Relaxed structures from a DFT study of these cases:
- an O vacancy near the interface of amorphous Al2O3 on amorphous InGaZn4O7
- an O vacancy with added H near the interface of amorphous Al2O3 on amorphous InGaZn4O7

They can include metastable forms and reference structures, such as a clean host or a free molecule. Learned potentials proposed many of the starting structures, and made any amorphous part.

A periodic cell (Al52Ga11HIn11O154Zn44, charge +3), relaxed in r2SCAN:
273
Lattice="11 0 0 0 11 0 0 0 25.5228" pbc="T T T"
Zn 0.547 1.331 0.071
Al 10.609 4.635 0.317
O 8.623 7.773 0.27
Zn 5.097 8.674 0.435
Ga 6.569 0.52 0.58
Zn 10.622 7.895 0.624
In 7.663 5.818 0.714
O 6.975 9.727 0.652
O 3.261 8.911 0.819
O 5.962 7.051 1.241
Zn 8.675 2.255 1.342
Zn 3.09 3.557 1.347
O 4.046 1.802 1.44
O 2.9 5.47 1.505
O 10.453 1.536 1.735
O 7.768 3.929 1.856
O 10.746 4.518 2.11
O 6.934 1.328 2.223
In 7.773 8.424 2.176
Zn 4.452 6.437 2.336
O 0.718 7.652 2.284
Zn 1.256 5.81 2.583
O 8.504 6.509 2.603
Zn 2.34 8.843 2.568
Ga 3.147 0.921 2.837
Zn 10.808 10.9 2.758
O 1.736 10.695 2.905
In 6.107 3.175 2.982
O 9.523 9.432 2.988
Zn 0.328 2.792 3.081
O 2.279 2.642 3.249
O 4.845 4.823 3.324
In 8.988 4.764 3.608
O 3.742 7.796 3.578
O 4.446 10.861 3.619
Zn 6.365 0.25 3.729
Zn 10.495 7.826 3.826
O 6.918 9.336 3.781
O 1.882 5.478 4.447
Zn 5.059 8.961 4.366
O 4.972 2.358 4.591
O 7.243 4.118 4.614
Ga 8.767 10.138 4.62
O 10.307 3.376 4.69
In 3.336 3.859 4.749
O 10.367 0.282 4.762
Zn 5.881 5.631 4.863
O 9.745 6.211 5.107
Zn 2.607 7.263 5.123
O 0.951 8.386 5.051
O 7.624 0.444 5.271
Zn 1.042 10.367 5.331
Zn 4.402 0.636 5.542
In 0.361 4.883 5.808
O 6.615 7.09 5.782
O 9.209 8.798 5.777
Zn 9.556 1.705 5.906
O 2.563 0.372 6.028
O 4.686 4.68 6.109
Ga 8.376 7.174 6.09
O 5.042 9.721 6.139
In 6.386 3.096 6.283
O 1.902 3.608 6.608
O 3.381 7.714 6.828
Zn 6.669 10.728 6.878
In 10.933 8.11 6.957
O 5.496 1.344 7.104
Zn 1.651 1.654 7.051
O 8.266 2.459 7.148
Zn 5.494 8.103 7.249
Zn 3.096 9.672 7.29
O 0.692 6.188 7.457
O 1.007 9.747 7.459
O 10.817 1.585 7.571
O 9.088 7.204 7.836
Zn 4.719 5.111 7.979
O 6.24 3.956 8.262
Zn 2.511 6.815 8.258
O 6.788 9.494 8.348
Zn 9.774 2.93 8.543
Ga 2.014 3.872 8.504
Zn 4.308 1.223 8.624
O 5.637 6.716 8.603
Zn 0.164 10.992 8.685
Zn 7.097 2.299 8.818
O 2.635 2.163 8.888
O 3.941 10.329 8.926
Zn 10.275 5.79 8.993
Zn 7.206 5.532 9.082
O 3.165 5.13 9.152
O 8.82 4.525 9.322
O 0.431 4.046 9.39
In 8.371 8.6 9.393
O 9.645 10.221 9.665
O 2.371 7.791 9.844
O 5.787 1.372 9.975
Zn 5.729 10.224 10.039
O 8.656 2.076 10.086
O 1.233 0.051 10.31
O 10.469 7.194 10.306
Zn 5.531 7.311 10.436
O 7.546 7.039 10.491
In 2.893 9.657 10.682
Ga 8.646 0.394 10.807
In 2.222 1.761 11.018
Ga 8.48 3.697 11.127
Ga 1.121 7.312 11.076
Zn 3.499 5.142 11.232
O 7.358 10.157 11.16
O 6.652 3.961 11.3
O 4.804 8.879 11.271
Ga 5.48 2.504 11.385
Zn 0.465 4.43 11.367
Zn 10.876 10.078 11.466
O 3.782 3.227 11.56
O 3.562 0.354 11.798
O 9.66 4.952 11.839
Zn 9.024 6.938 11.79
O 1.74 5.806 12.044
O 4.959 6.161 11.97
O 1.245 8.861 12.06
O 9.763 0.434 12.246
O 0.753 2.697 12.163
O 9.421 8.648 12.67
Zn 6.501 5.335 12.769
O 8.463 2.669 12.869
Zn 4.748 7.86 13.004
Zn 7.775 9.595 13.008
O 5.699 1.626 13.1
Ga 10.204 2.028 13.151
Al 4.177 0.549 13.409
O 8.033 6.221 13.635
Zn 0.034 8.577 13.687
Zn 9.704 5.282 13.801
O 3.024 7.55 13.887
Zn 4.31 3.314 13.982
Al 2.015 6.098 14.019
Ga 7.121 2.455 14.103
O 6.354 8.29 14.14
Zn 1.603 2.683 14.156
O 2.716 4.452 14.231
O 0.233 6.66 14.234
O 3.249 1.688 14.279
O 6.181 4.096 14.324
O 4.248 9.991 14.319
O 0.251 1.242 14.394
O 10.503 3.697 14.392
O 7.204 10.623 14.579
O 1.236 9.613 14.837
Al 2.867 8.945 14.935
Al 7.613 7.309 14.984
Al 5.795 9.737 15.251
Al 0.36 10.988 15.528
O 7.752 1.897 15.756
Al 8.113 0.194 15.95
O 9.09 7.816 15.854
O 9.698 10.438 15.94
O 4.378 5.736 15.995
O 1.845 6.058 16.01
O 4.564 3.268 16.139
Al 10.723 3.755 16.112
Al 2.97 4.451 16.118
Al 5.877 4.759 16.057
Al 0.176 6.725 16.068
O 1.476 3.26 16.25
O 6.954 6.339 16.312
O 5.31 0.152 16.549
O 10.074 5.411 16.573
O 3.2 8.473 16.599
O 6.386 8.901 16.718
O 7.32 4.115 17.035
Al 9.747 8.991 16.959
O 0.903 0.476 17.052
Al 4.78 1.776 17.05
O 0.339 8.216 17.093
O 9.814 2.815 17.224
Al 8.44 5.415 17.448
Al 3.467 6.545 17.351
Al 1.582 1.963 17.486
Al 7.906 2.493 17.542
O 7.714 0.066 17.713
Al 6.42 7.487 17.834
Al 1.927 8.735 17.832
O 3.25 1.526 17.932
O 3.061 4.763 17.898
Al 6.057 10.272 17.98
O 6.065 2.319 18.229
O 5.024 6.547 18.42
O 2.41 7.254 18.615
O 7.763 6.607 18.67
O 9.425 9.412 18.665
O 1.034 2.922 18.878
O 2.185 10.09 18.916
O 9.147 4.57 19.029
O 8.749 1.912 19.12
Al 10.155 3.06 19.068
O 5.973 8.837 19.091
Al 8.898 0.145 19.231
Al 3.285 0.404 19.321
O 5.039 0.122 19.367
Al 2.382 4.167 19.358
Al 5.488 3.014 19.708
Al 9.977 8.461 20.035
O 3.719 3.068 20.061
O 1.111 5.281 20.052
Al 8.344 5.671 20.105
Al 5.108 5.974 20.065
O 0.695 8.448 20.196
O 10.652 0.246 20.324
O 6.232 4.575 20.344
Al 2.003 6.989 20.31
Al 4.983 8.695 20.546
Al 1.166 10.166 20.49
O 7.701 10.899 20.543
O 3.5 5.66 20.627
O 9.515 6.876 20.611
O 2.46 0.436 20.941
Al 6.053 0.371 20.897
O 10.497 3.043 20.941
O 3.278 8.379 20.969
O 5.654 2.063 21.203
O 5.809 7.187 21.205
Al 0.565 4.352 21.405
O 9.253 9.12 21.523
Al 10.712 1.454 21.701
O 5.267 9.991 21.687
Al 3.925 2.685 21.857
O 8.08 5.406 21.925
O 2.183 3.731 22.091
O 1.77 6.728 22.111
Al 9.033 7.45 22.227
Al 8.388 10.518 22.186
Al 6.469 4.403 22.276
Al 3.241 5.396 22.462
O 0.873 10.086 22.491
O 9.24 1.081 22.579
O 4.694 4.16 22.564
Al 2.905 8.121 22.732
Al 2.245 0.343 22.774
O 10.699 4.95 22.844
O 6.815 0.309 22.953
O 0.977 1.688 23.009
O 3.748 1.353 23.087
O 7.673 3.301 23.054
Al 5.896 7.272 23.062
Al 8.992 4.542 23.234
O 4.145 6.878 23.199
O 7.646 7.659 23.232
O 10.413 7.616 23.314
Al 5.125 10.435 23.425
Al 7.857 1.637 23.532
O 3.297 9.815 23.474
Al 0.734 6.434 23.612
Al 10.638 9.374 23.612
Al 1.668 3.381 23.877
O 6.308 5.594 23.881
O 8.921 9.899 23.876
O 2.152 5.189 23.985
O 5.808 8.836 24.11
H 5.468 5.235 24.201
O 1.931 7.873 24.277
Al 7.716 8.837 24.635
O 5.086 0.337 25.032
O 2.996 2.999 24.99
O 9.018 4.777 25.001
Al 3.663 1.399 25.137
O 0.335 3.228 25.097
Al 2.167 9.531 25.066
O 2.175 0.375 25.162
O 7.862 1.538 25.261
O 0.321 9.571 25.268
O 0.316 6.174 25.421
Zn 2.521 6.441 25.465

A periodic cell (Al52Ga11HIn11O154Zn44, charge +1), relaxed in r2SCAN:
273
Lattice="11 0 0 0 11 0 0 0 25.5228" pbc="T T T"
O 8.652 7.743 0.259
Zn 0.93 1.483 0.447
Al 10.711 4.58 0.354
Zn 5.103 8.701 0.418
Ga 6.651 0.515 0.541
Zn 10.653 7.839 0.624
O 7.022 9.722 0.578
In 7.773 5.815 0.833
O 3.271 9.038 0.789
Zn 3.689 3.662 0.929
O 2.936 1.643 1.265
O 6.039 7.116 1.281
Zn 8.69 2.243 1.443
O 3.037 5.479 1.46
O 10.53 1.595 1.86
O 6.973 1.345 2.139
O 7.893 3.979 2.094
O 10.868 4.518 2.138
O 0.827 7.598 2.221
In 7.762 8.481 2.167
In 5.818 3.351 2.405
Zn 4.495 6.531 2.376
Zn 2.365 8.865 2.544
Zn 1.391 5.756 2.572
O 8.61 6.603 2.669
Zn 10.698 10.916 2.817
Ga 2.929 0.957 2.975
O 9.538 9.376 3
O 1.628 10.617 3.094
Zn 0.376 2.858 3.216
O 4.912 5.075 3.541
O 3.826 7.964 3.586
O 4.414 0.203 3.701
Zn 10.534 7.759 3.698
O 6.94 9.609 3.672
O 2.23 2.511 3.802
In 8.966 4.843 3.765
Zn 6.363 0.695 3.876
O 5.686 2.603 4.405
O 1.974 5.519 4.462
Zn 5.279 8.97 4.471
Ga 8.662 10.048 4.645
In 3.455 3.935 4.723
O 10.294 0.201 4.815
O 10.251 3.411 4.76
O 0.964 8.403 4.975
Zn 5.73 5.88 5.05
O 9.987 6.332 5.083
Zn 2.656 7.355 5.079
Zn 1.057 10.357 5.192
O 7.682 0.45 5.393
O 7.594 5.102 5.39
Zn 4.298 0.627 5.612
O 6.418 7.505 5.688
In 0.431 4.893 5.794
O 9.002 8.674 5.815
Zn 9.464 1.586 5.959
Ga 8.186 6.925 5.988
O 2.465 0.302 6.152
In 6.499 3.301 6.245
O 4.671 4.65 6.213
O 5 9.84 6.175
O 1.878 3.624 6.678
In 10.801 8.017 6.736
O 3.34 7.748 6.844
Zn 6.603 10.852 6.913
O 5.39 1.511 7.01
Zn 1.559 1.697 7.011
O 8.244 2.491 7.178
Zn 5.398 8.241 7.31
Zn 2.912 9.657 7.356
O 0.642 6.203 7.483
O 10.758 1.529 7.612
O 0.876 9.543 7.553
O 8.833 6.98 7.794
Zn 4.725 5.124 8.083
Zn 2.426 6.844 8.247
O 6.303 4.06 8.289
O 6.739 9.623 8.404
Ga 2.011 3.87 8.539
Zn 4.269 1.223 8.557
Zn 9.761 2.916 8.561
O 5.635 6.786 8.574
Zn 0.11 10.902 8.662
Zn 7.058 2.363 8.815
O 2.613 2.162 8.922
Zn 7.335 5.666 8.909
O 3.894 10.337 8.923
Zn 10.287 5.767 8.97
O 3.139 5.15 9.186
In 8.344 8.575 9.21
O 0.429 4.029 9.43
O 8.836 4.515 9.357
O 9.562 10.186 9.692
O 5.729 1.415 9.929
O 2.433 7.741 9.895
O 8.617 2.075 10.094
Zn 5.703 10.268 10.077
O 1.198 0.016 10.293
O 10.478 7.181 10.278
Zn 5.538 7.32 10.42
O 7.553 7.109 10.459
In 2.872 9.649 10.679
Ga 8.602 0.402 10.829
In 2.186 1.74 10.995
Ga 8.46 3.716 11.111
Ga 1.121 7.295 11.067
Zn 3.489 5.148 11.228
O 6.637 3.934 11.349
O 4.79 8.884 11.27
O 7.238 10.323 11.295
Ga 5.456 2.498 11.377
Zn 0.438 4.43 11.381
Zn 10.825 10.026 11.422
O 3.765 3.23 11.608
Zn 9.024 6.965 11.738
O 3.53 0.352 11.804
O 9.637 4.972 11.85
O 4.958 6.165 11.958
O 1.724 5.796 12.065
O 1.218 8.844 12.055
O 9.784 0.434 12.223
O 0.753 2.692 12.169
O 9.407 8.651 12.671
Zn 6.495 5.336 12.763
O 8.473 2.672 12.881
Zn 4.736 7.864 12.982
Zn 7.753 9.588 13.007
O 5.678 1.624 13.105
Ga 10.202 2.016 13.132
Al 4.158 0.553 13.408
O 8.014 6.231 13.633
Zn 0.027 8.586 13.682
Zn 9.686 5.302 13.797
Zn 4.298 3.31 13.928
O 3.017 7.548 13.881
Al 2.011 6.093 14.004
Ga 7.116 2.447 14.09
Zn 1.598 2.691 14.139
O 6.331 8.293 14.131
O 2.721 4.453 14.229
O 0.236 6.677 14.245
O 3.235 1.685 14.294
O 6.177 4.087 14.317
O 4.236 9.996 14.315
O 0.225 1.271 14.417
O 10.535 3.739 14.378
O 7.201 10.614 14.592
O 1.238 9.632 14.826
Al 2.862 8.947 14.922
Al 7.588 7.316 14.975
Al 5.782 9.74 15.243
Al 0.362 0.002 15.529
O 7.761 1.888 15.749
Al 8.116 0.185 15.948
O 9.047 7.834 15.853
O 9.706 10.438 15.934
Al 5.879 4.747 16.038
O 4.383 5.726 15.985
O 1.859 6.043 16.009
O 4.572 3.259 16.132
Al 10.745 3.769 16.095
Al 2.986 4.431 16.11
Al 0.203 6.714 16.067
O 1.49 3.26 16.247
O 6.943 6.335 16.301
O 5.312 0.149 16.541
O 10.083 5.423 16.573
O 3.198 8.466 16.581
O 6.345 8.884 16.703
Al 9.744 8.987 16.944
Al 4.79 1.771 17.047
O 7.332 4.116 17.005
O 0.899 0.491 17.053
O 0.339 8.212 17.067
O 9.833 2.83 17.199
Al 3.472 6.523 17.341
Al 8.445 5.417 17.434
Al 1.598 1.969 17.488
Al 7.93 2.505 17.515
O 7.72 0.021 17.702
Al 6.423 7.476 17.817
Al 1.929 8.719 17.812
O 3.26 1.507 17.921
O 3.08 4.742 17.893
Al 6.058 10.256 17.966
O 6.096 2.311 18.206
O 5.027 6.543 18.41
O 2.401 7.232 18.585
O 7.76 6.595 18.656
O 9.438 9.391 18.65
O 1.059 2.92 18.883
O 2.184 10.069 18.887
Al 10.169 3.058 19.043
O 9.133 4.552 19.003
O 8.768 1.893 19.072
O 6.002 8.825 19.079
Al 8.918 0.128 19.218
O 5.045 0.107 19.35
Al 3.284 0.379 19.312
Al 2.441 4.169 19.389
Al 5.552 3.005 19.696
O 3.783 3.026 20.043
O 1.115 5.276 20.026
Al 5.138 5.957 20.049
Al 9.976 8.429 20.017
Al 8.323 5.636 20.096
O 0.698 8.427 20.174
O 10.648 0.235 20.28
O 6.308 4.582 20.317
Al 2.003 6.972 20.282
Al 5.019 8.671 20.534
Al 1.156 10.15 20.472
O 7.723 10.891 20.529
O 3.521 5.608 20.569
O 9.517 6.84 20.574
Al 6.075 0.349 20.871
O 2.448 0.389 20.914
O 10.476 3.049 20.895
O 3.316 8.327 20.923
O 5.74 2.05 21.174
O 5.846 7.162 21.183
Al 0.574 4.329 21.375
O 9.232 9.082 21.489
Al 10.72 1.458 21.651
O 5.323 9.961 21.666
Al 4.006 2.625 21.843
O 8.131 5.404 21.946
O 2.228 3.749 22.011
O 1.798 6.699 22.074
Al 9.036 7.406 22.201
Al 8.4 10.494 22.178
Al 6.517 4.403 22.292
Al 3.274 5.348 22.423
O 9.261 1.057 22.54
O 4.746 4.131 22.499
O 0.847 10.067 22.457
Al 2.953 8.066 22.694
Al 2.207 0.318 22.785
O 10.732 4.897 22.846
O 1.022 1.755 22.855
O 6.837 0.305 22.976
O 3.856 1.186 22.962
O 7.72 3.291 23.055
O 4.18 6.823 23.144
Al 5.915 7.263 23.053
O 7.66 7.649 23.214
Al 9.027 4.53 23.284
O 10.435 7.574 23.267
O 3.334 9.722 23.416
Al 5.098 10.471 23.395
Al 7.914 1.623 23.534
Al 0.764 6.399 23.586
Al 10.648 9.337 23.608
Al 1.718 3.351 23.801
O 6.343 5.577 23.844
O 2.189 5.157 23.947
O 8.941 9.868 23.852
O 5.807 8.831 24.086
H 5.529 5.214 24.221
O 1.979 7.808 24.242
Al 7.735 8.809 24.62
O 3.23 2.967 24.681
O 2.077 0.316 24.775
Al 2.167 9.477 24.982
O 5.062 0.361 25.099
Al 3.558 1.297 25.061
O 0.515 3.214 25.136
O 9.078 4.705 25.067
O 0.348 9.459 25.249
O 7.962 1.554 25.259
O 0.347 6.132 25.385
Zn 2.517 6.401 25.457

A periodic cell (Al52Ga11HIn11O154Zn44, charge +1), relaxed in r2SCAN:
273
Lattice="11 0 0 0 11 0 0 0 25.5228" pbc="T T T"
O 8.625 7.73 0.186
Zn 0.879 1.441 0.439
Al 10.744 4.583 0.375
Zn 5.074 8.696 0.476
Ga 6.661 0.509 0.562
In 7.635 5.809 0.593
Zn 10.619 7.82 0.579
O 7.044 9.731 0.588
O 3.247 9.111 0.791
O 2.913 1.686 1.207
Zn 3.647 3.639 1.176
Zn 8.674 2.276 1.429
O 5.995 7.166 1.35
O 3.011 5.482 1.486
O 10.508 1.598 1.847
O 7.843 3.998 2.01
O 6.982 1.344 2.15
O 10.873 4.521 2.149
O 0.806 7.623 2.189
In 7.74 8.429 2.151
Zn 4.478 6.53 2.418
In 5.834 3.335 2.455
O 8.602 6.562 2.522
Zn 2.339 8.889 2.531
Zn 1.363 5.791 2.577
Zn 10.661 10.916 2.809
Ga 2.913 0.986 2.94
O 9.513 9.365 2.994
O 1.607 10.657 3.055
Zn 0.342 2.862 3.217
O 4.851 5.061 3.58
O 3.792 7.987 3.586
O 4.403 0.256 3.667
O 2.226 2.56 3.735
In 8.921 4.869 3.68
Zn 10.527 7.767 3.668
O 6.929 9.592 3.662
Zn 6.378 0.679 3.88
O 5.787 2.58 4.423
O 1.919 5.553 4.474
Zn 5.28 8.948 4.472
Ga 8.643 10.027 4.637
O 10.197 3.432 4.729
O 10.277 0.203 4.799
In 3.372 3.974 4.774
O 9.944 6.362 5.034
O 0.942 8.431 4.95
Zn 5.704 5.862 5.073
Zn 2.629 7.381 5.077
Zn 1.046 10.382 5.176
O 7.68 0.422 5.411
O 7.58 5.11 5.358
Zn 4.299 0.644 5.586
O 6.394 7.5 5.682
In 0.356 4.904 5.776
O 8.972 8.684 5.845
Zn 9.436 1.565 5.961
Ga 8.169 6.92 5.976
O 2.46 0.325 6.121
O 4.652 4.622 6.234
O 4.97 9.843 6.16
In 6.51 3.302 6.252
O 1.837 3.634 6.646
In 10.79 8.038 6.715
O 3.324 7.751 6.838
Zn 6.58 10.844 6.916
O 5.381 1.507 7.006
Zn 1.545 1.692 7.016
O 8.243 2.487 7.188
Zn 5.379 8.239 7.308
Zn 2.915 9.673 7.332
O 0.608 6.215 7.458
O 0.875 9.557 7.53
O 10.745 1.522 7.604
O 8.798 6.957 7.788
Zn 4.718 5.112 8.101
Zn 2.404 6.846 8.234
O 6.303 4.059 8.291
O 6.712 9.611 8.401
Ga 1.995 3.875 8.514
Zn 4.261 1.225 8.55
Zn 9.755 2.912 8.561
O 5.619 6.782 8.57
Zn 0.097 10.896 8.655
Zn 7.053 2.359 8.821
O 2.595 2.163 8.89
Zn 7.332 5.668 8.901
O 3.879 10.34 8.915
Zn 10.268 5.769 8.96
O 3.115 5.153 9.172
In 8.327 8.568 9.195
O 0.417 4.032 9.411
O 8.826 4.509 9.36
O 9.546 10.179 9.679
O 5.72 1.411 9.925
O 2.414 7.74 9.883
O 8.612 2.07 10.096
Zn 5.689 10.266 10.078
O 1.185 0.014 10.284
O 10.467 7.179 10.269
Zn 5.529 7.314 10.416
O 7.543 7.109 10.453
In 2.859 9.644 10.669
Ga 8.592 0.394 10.824
In 2.18 1.737 10.976
Ga 8.453 3.712 11.112
Ga 1.11 7.29 11.062
Zn 3.478 5.14 11.226
O 4.777 8.878 11.262
O 7.226 10.321 11.294
Ga 5.444 2.493 11.376
O 6.631 3.924 11.352
Zn 0.429 4.425 11.368
Zn 10.811 10.013 11.412
O 3.749 3.219 11.569
Zn 9.015 6.963 11.732
O 3.522 0.349 11.793
O 9.633 4.969 11.845
O 4.95 6.157 11.952
O 1.211 8.84 12.048
O 1.714 5.791 12.057
O 9.778 0.425 12.216
O 0.743 2.686 12.153
O 9.404 8.652 12.66
Zn 6.487 5.329 12.761
O 8.478 2.672 12.889
Zn 4.731 7.858 12.976
Zn 7.743 9.578 13.002
O 5.672 1.621 13.106
Ga 10.202 2.003 13.121
Al 4.147 0.551 13.399
O 8.01 6.229 13.622
Zn 0.02 8.592 13.68
Zn 9.682 5.299 13.791
O 3.011 7.548 13.87
Zn 4.31 3.295 13.961
Al 2.008 6.09 13.996
Ga 7.121 2.434 14.095
Zn 1.592 2.701 14.127
O 6.329 8.294 14.117
O 2.732 4.45 14.216
O 0.23 6.682 14.236
O 3.223 1.685 14.281
O 6.183 4.076 14.316
O 4.231 9.997 14.308
O 0.22 1.275 14.416
O 10.558 3.753 14.375
O 7.206 10.603 14.596
O 1.236 9.636 14.821
Al 2.858 8.946 14.912
Al 7.582 7.312 14.966
Al 5.774 9.74 15.238
Al 0.369 0.009 15.533
O 7.775 1.872 15.754
O 9.032 7.846 15.848
Al 8.12 0.167 15.955
Al 5.891 4.751 16.034
O 4.388 5.725 15.972
O 1.857 6.038 15.988
O 9.719 10.439 15.951
O 4.585 3.253 16.143
Al 10.764 3.781 16.092
Al 2.991 4.439 16.101
Al 0.208 6.712 16.057
O 1.504 3.264 16.249
O 6.934 6.332 16.284
O 5.319 0.149 16.54
O 10.094 5.428 16.581
O 3.195 8.464 16.57
O 6.299 8.863 16.698
O 0.922 0.504 17.049
O 7.35 4.115 16.987
Al 9.742 8.978 16.95
Al 4.814 1.77 17.07
O 0.34 8.205 17.059
O 9.849 2.842 17.195
Al 3.494 6.529 17.337
Al 1.619 1.98 17.495
Al 7.948 2.511 17.503
Al 8.463 5.407 17.451
O 7.725 10.959 17.702
Al 6.43 7.46 17.81
Al 1.928 8.708 17.801
O 3.276 1.508 17.939
O 3.088 4.757 17.875
Al 6.055 10.222 17.959
O 6.14 2.291 18.211
O 5.027 6.549 18.411
O 7.761 6.581 18.636
O 2.414 7.231 18.579
O 9.458 9.361 18.667
O 1.083 2.932 18.896
O 2.17 10.053 18.887
O 8.785 1.857 19.046
Al 10.169 3.051 19.028
O 9.115 4.531 19.02
O 6.039 8.804 19.098
Al 8.921 0.092 19.21
O 5.046 0.07 19.327
Al 3.29 0.346 19.297
Al 2.492 4.188 19.379
Al 5.659 3.033 19.707
O 3.87 3.085 20.016
O 1.154 5.289 20.013
Al 5.188 5.938 20.045
Al 9.98 8.378 20.029
Al 8.203 5.566 20.116
O 6.402 4.617 20.21
O 0.706 8.397 20.18
O 10.662 0.232 20.267
Al 2.026 6.986 20.278
Al 1.155 10.137 20.471
O 7.732 10.843 20.535
O 3.568 5.596 20.579
O 9.427 6.81 20.561
Al 5.07 8.622 20.563
Al 6.073 0.309 20.83
O 2.466 0.399 20.904
O 10.466 3.046 20.876
O 3.343 8.321 20.919
O 5.741 2.002 21.157
O 5.874 7.115 21.216
Al 0.608 4.298 21.314
O 9.344 9.077 21.533
Al 10.697 1.45 21.621
O 5.327 9.951 21.675
Al 4.05 2.618 21.774
O 2.275 3.735 21.98
O 8.166 5.412 22.066
O 1.826 6.694 22.073
Al 9.002 7.351 22.201
Al 8.409 10.452 22.182
Al 3.297 5.375 22.409
O 0.875 10.063 22.435
O 9.242 1.055 22.508
O 4.778 4.09 22.618
Al 2.989 8.076 22.69
Al 2.208 0.339 22.764
O 0.988 1.779 22.841
Al 6.526 4.519 22.789
O 10.851 4.769 22.87
O 6.851 0.253 23.017
O 3.801 1.283 22.995
O 4.197 6.818 23.138
O 7.626 7.825 23.118
O 7.739 3.274 23.159
Al 5.939 7.219 23.173
Al 9.119 4.469 23.294
O 10.429 7.501 23.256
O 3.346 9.75 23.411
Al 5.148 10.409 23.422
Al 10.639 9.296 23.534
Al 7.925 1.579 23.552
Al 0.807 6.393 23.588
Al 1.604 3.391 23.714
O 2.235 5.134 23.931
O 8.979 9.899 23.866
H 4.003 3.481 24.127
O 6.452 5.695 24.115
O 2.02 7.798 24.238
O 5.772 8.811 24.157
Al 7.742 8.86 24.611
O 3.326 3.056 24.702
O 2.058 0.345 24.752
Al 3.564 1.277 25.038
Al 2.154 9.482 24.961
O 5.075 0.381 25.088
O 9.155 4.661 25.059
O 0.612 3.221 25.182
O 0.346 9.431 25.185
O 7.984 1.52 25.272
O 0.396 6.12 25.378
Zn 2.569 6.38 25.445
